Relaxed crystal structures

La2NbAg (R-3m), relaxed in r2SCAN:
{"group": "R-3m", "cell": {"a": 4.897, "c": 30.04}, "sites": [["La", "6c", 0, 0, 0.0543], ["La", "6c", 0, 0, 0.4422], ["Nb", "6c", 0, 0, 0.1724], ["Ag", "6c", 0, 0, 0.3275]]}

La2NbAg (Fm-3m), relaxed in r2SCAN:
{"group": "Fm-3m", "cell": {"a": 7.618}, "sites": [["La", "8c", 0.25, 0.25, 0.25], ["Nb", "4a", 0, 0, 0], ["Ag", "4b", 0.5, 0.5, 0.5]]}

La2NbAg (Fm-3m), no spin, relaxed in r2SCAN:
{"group": "Fm-3m", "cell": {"a": 7.478}, "sites": [["La", "8c", 0.25, 0.25, 0.25], ["Nb", "4a", 0, 0, 0], ["Ag", "4b", 0.5, 0.5, 0.5]]}

La2NbAg (P4/nmm), relaxed in r2SCAN:
{"group": "P4/nmm", "origin": 1, "cell": {"a": 3.825, "c": 46.828}, "sites": [["Nb", "2c", 0, 0.5, 0.001], ["Nb", "4f", 0, 0, 0.0518], ["La", "2c", 0, 0.5, 0.1149], ["Ag", "2c", 0, 0.5, 0.842], ["La", "2c", 0, 0.5, 0.1947], ["La", "2c", 0, 0.5, 0.7472], ["Ag", "2c", 0, 0.5, 0.293], ["La", "2c", 0, 0.5, 0.667], ["La", "2c", 0, 0.5, 0.3909], ["Ag", "2c", 0, 0.5, 0.5691], ["La", "2c", 0, 0.5, 0.471]]}

La2NbAg (P4/nmm), relaxed in r2SCAN:
{"group": "P4/nmm", "origin": 1, "cell": {"a": 3.843, "c": 138.593}, "sites": [["Nb", "2a", 0, 0, 0], ["Nb", "2c", 0, 0.5, 0.0177], ["Nb", "2c", 0, 0.5, 0.9821], ["Nb", "4f", 0, 0, 0.0355], ["Nb", "2c", 0, 0.5, 0.0536], ["Nb", "2c", 0, 0.5, 0.9468], ["Nb", "4f", 0, 0, 0.0708], ["La", "2c", 0, 0.5, 0.092], ["Ag", "2c", 0, 0.5, 0.8934], ["La", "2c", 0, 0.5, 0.1188], ["La", "2c", 0, 0.5, 0.8616], ["Ag", "2c", 0, 0.5, 0.1519], ["La", "2c", 0, 0.5, 0.8347], ["La", "2c", 0, 0.5, 0.1848], ["Ag", "2c", 0, 0.5, 0.8018], ["La", "2c", 0, 0.5, 0.2117], ["La", "2c", 0, 0.5, 0.7688], ["Ag", "2c", 0, 0.5, 0.2447], ["La", "2c", 0, 0.5, 0.7419], ["La", "2c", 0, 0.5, 0.2776], ["Ag", "2c", 0, 0.5, 0.7089], ["La", "2c", 0, 0.5, 0.3045], ["La", "2c", 0, 0.5, 0.676], ["Ag", "2c", 0, 0.5, 0.3375], ["La", "2c", 0, 0.5, 0.649], ["La", "2c", 0, 0.5, 0.3705], ["Ag", "2c", 0, 0.5, 0.6161], ["La", "2c", 0, 0.5, 0.3974], ["La", "2c", 0, 0.5, 0.5831], ["Ag", "2c", 0, 0.5, 0.4304], ["La", "2c", 0, 0.5, 0.5562], ["La", "2c", 0, 0.5, 0.4633], ["Ag", "2c", 0, 0.5, 0.5232], ["La", "2c", 0, 0.5, 0.4902]]}

La2NbAg (P4/nmm), relaxed in r2SCAN:
{"group": "P4/nmm", "origin": 1, "cell": {"a": 3.876, "c": 45.927}, "sites": [["Nb", "2a", 0, 0, 0], ["Nb", "2c", 0, 0.5, 0.0518], ["Nb", "2c", 0, 0.5, 0.9477], ["Ag", "4f", 0, 0, 0.1025], ["La", "2c", 0, 0.5, 0.1603], ["La", "2c", 0, 0.5, 0.7812], ["Ag", "2c", 0, 0.5, 0.2586], ["La", "2c", 0, 0.5, 0.7004], ["La", "2c", 0, 0.5, 0.3573], ["La", "2c", 0, 0.5, 0.5861], ["La", "2c", 0, 0.5, 0.4713]]}

La2NbAg (Pmma), relaxed in r2SCAN:
{"group": "Pmma", "cell": {"a": 4.8, "b": 3.951, "c": 11.761}, "sites": [["La", "2e", 0.25, 0, 0.1522], ["Nb", "2e", 0.25, 0, 0.4354], ["La", "2f", 0.25, 0.5, 0.6477], ["Ag", "2f", 0.25, 0.5, 0.9321]]}

La2NbAg (P2/c), relaxed in r2SCAN:
{"group": "P2/c", "cell": {"a": 5.43, "b": 46.262, "c": 5.448, "beta": 87.58}, "sites": [["Nb", "4g", 0.25, 0.0003, 0.1255], ["Nb", "4g", -0.0152, 0.0511, 0.0023], ["Nb", "2f", 0.5, 0.0512, 0.25], ["Nb", "2f", 0.5, 0.9489, 0.25], ["La", "4g", 0.249, 0.112, -0.0036], ["Ag", "4g", 0.7476, 0.1556, 0.0041], ["La", "4g", 0.2498, 0.1927, -0.0016], ["La", "4g", 0.75, 0.2512, 0.0004], ["Ag", "4g", 0.2503, 0.2916, -0.0002], ["La", "4g", 0.7501, 0.3318, 0.0001], ["La", "4g", 0.25, 0.3903, 0], ["Ag", "4g", 0.75, 0.4305, 0.0001], ["La", "4g", 0.25, 0.4708, 0]]}

La2NbAg (P-1), relaxed in r2SCAN:
{"group": "P-1", "cell": {"a": 5.389, "b": 5.443, "c": 53.79, "alpha": 91.02, "beta": 89.24, "gamma": 89.42}, "sites": [["Nb", "2i", 0.2176, 0.1167, 0.0057], ["Nb", "2i", 0.6464, 0.3526, 0.017], ["Nb", "2i", 0.0808, 0.582, 0.0286], ["Nb", "2i", 0.5142, 0.8186, 0.0403], ["Nb", "2i", 0.9442, 0.0489, 0.0503], ["Nb", "2i", 0.3748, 0.2749, 0.0616], ["Nb", "2i", 0.8179, 0.531, 0.0707], ["La", "2i", 0.3021, 0.7003, 0.1011], ["La", "2i", 0.7997, 0.1559, 0.1076], ["Ag", "2i", 0.2966, 0.2061, 0.1419], ["Ag", "2i", 0.7983, 0.6634, 0.1397], ["La", "2i", 0.2941, 0.6988, 0.1743], ["La", "2i", 0.7937, 0.1864, 0.1755], ["La", "2i", 0.2875, 0.2031, 0.225], ["La", "2i", 0.7869, 0.699, 0.2251], ["Ag", "2i", 0.2819, 0.7089, 0.26], ["Ag", "2i", 0.7831, 0.2054, 0.2598], ["La", "2i", 0.2781, 0.2136, 0.2946], ["La", "2i", 0.7777, 0.7128, 0.2947], ["La", "2i", 0.271, 0.7224, 0.3451], ["La", "2i", 0.7711, 0.2221, 0.3451], ["Ag", "2i", 0.2664, 0.2285, 0.3799], ["Ag", "2i", 0.7662, 0.7285, 0.38], ["La", "2i", 0.2615, 0.7347, 0.4147], ["La", "2i", 0.7616, 0.2348, 0.4148], ["La", "2i", 0.2548, 0.2437, 0.4652], ["La", "2i", 0.7548, 0.7437, 0.4652], ["Ag", "2i", 0.25, 0.7499, 0.5]]}

La2NbAg (P-1), relaxed in r2SCAN:
{"group": "P-1", "cell": {"a": 5.388, "b": 5.441, "c": 69.209, "alpha": 91.09, "beta": 90.51, "gamma": 89.43}, "sites": [["Nb", "2i", 0.2207, 0.1157, 0.0046], ["Nb", "2i", 0.6555, 0.352, 0.0135], ["Nb", "2i", 0.0927, 0.584, 0.0222], ["Nb", "2i", 0.522, 0.8172, 0.0312], ["Nb", "2i", 0.9576, 0.0472, 0.0398], ["Nb", "2i", 0.3943, 0.2837, 0.0492], ["Nb", "2i", 0.8277, 0.5145, 0.057], ["Nb", "2i", 0.2622, 0.7439, 0.0655], ["Nb", "2i", 0.7128, 1.0017, 0.0728], ["La", "2i", 0.2046, 0.1749, 0.0966], ["La", "2i", 0.7028, 0.6321, 0.1014], ["Ag", "2i", 0.2065, 0.6799, 0.1282], ["Ag", "2i", 0.7092, 0.1401, 0.1266], ["La", "2i", 0.212, 0.1731, 0.1535], ["La", "2i", 0.7113, 0.6615, 0.1543], ["La", "2i", 0.2164, 0.6784, 0.1929], ["La", "2i", 0.716, 0.1745, 0.1929], ["Ag", "2i", 0.2187, 0.1844, 0.22], ["Ag", "2i", 0.7196, 0.6812, 0.2199], ["La", "2i", 0.2224, 0.6895, 0.247], ["La", "2i", 0.722, 0.1888, 0.247], ["La", "2i", 0.2264, 0.1988, 0.2862], ["La", "2i", 0.7265, 0.6986, 0.2862], ["Ag", "2i", 0.2295, 0.7052, 0.3133], ["Ag", "2i", 0.7294, 0.2052, 0.3133], ["La", "2i", 0.2325, 0.2118, 0.3404], ["La", "2i", 0.7325, 0.7118, 0.3404], ["La", "2i", 0.2368, 0.7212, 0.3796], ["La", "2i", 0.7368, 0.2212, 0.3796], ["Ag", "2i", 0.2398, 0.2276, 0.4067], ["Ag", "2i", 0.7397, 0.7277, 0.4067], ["La", "2i", 0.2427, 0.7342, 0.4337], ["La", "2i", 0.7427, 0.2342, 0.4337], ["La", "2i", 0.247, 0.2436, 0.4729], ["La", "2i", 0.747, 0.7436, 0.4729], ["Ag", "2i", 0.25, 0.75, 0.5]]}

La2NbAg (P4/nmm), relaxed in PBEsol:
{"group": "P4/nmm", "origin": 1, "cell": {"a": 3.78, "c": 43.639}, "sites": [["Nb", "2c", 0, 0.5, 0.0012], ["Nb", "4f", 0, 0, 0.0554], ["La", "2c", 0, 0.5, 0.1206], ["Ag", "2c", 0, 0.5, 0.834], ["La", "2c", 0, 0.5, 0.2044], ["La", "2c", 0, 0.5, 0.7428], ["Ag", "2c", 0, 0.5, 0.2985], ["La", "2c", 0, 0.5, 0.6605], ["La", "2c", 0, 0.5, 0.3916], ["Ag", "2c", 0, 0.5, 0.5673], ["La", "2c", 0, 0.5, 0.474]]}

La2NbAg (P21/c), relaxed in r2SCAN:
{"group": "P2_1/c", "cell": {"a": 79.536, "b": 5.147, "c": 5.426, "beta": 91.37}, "sites": [["La", "4e", 0.017, 0, 0.256], ["La", "4e", 0.0511, 0, 0.7679], ["La", "4e", 0.0851, 0, 0.2799], ["La", "4e", 0.1186, 0.0001, 0.7916], ["La", "4e", 0.153, 0.5002, 0.8037], ["La", "4e", 0.2023, 0.5011, 0.821], ["La", "4e", 0.2517, 0.5034, 0.8383], ["La", "4e", 0.3012, 0.5062, 0.8559], ["La", "4e", 0.3508, 0.5161, 0.8727], ["La", "4e", 0.4002, 0.5382, 0.8871], ["Nb", "4e", 0.4266, 0.2033, 0.9169], ["Nb", "4e", 0.4415, 0.7484, 0.1185], ["Nb", "4e", 0.4586, 0.2378, 0.7912], ["Nb", "4e", 0.475, 0.746, 0.9748], ["Nb", "4e", 0.4918, 0.2461, 0.6586], ["Ag", "4e", 0.1775, 0.001, 0.8124], ["Ag", "4e", 0.227, 0.0033, 0.8297], ["Ag", "4e", 0.2765, 0.0074, 0.8472], ["Ag", "4e", 0.326, 0.0175, 0.8644], ["Ag", "4e", 0.375, 0.0299, 0.8792]]}
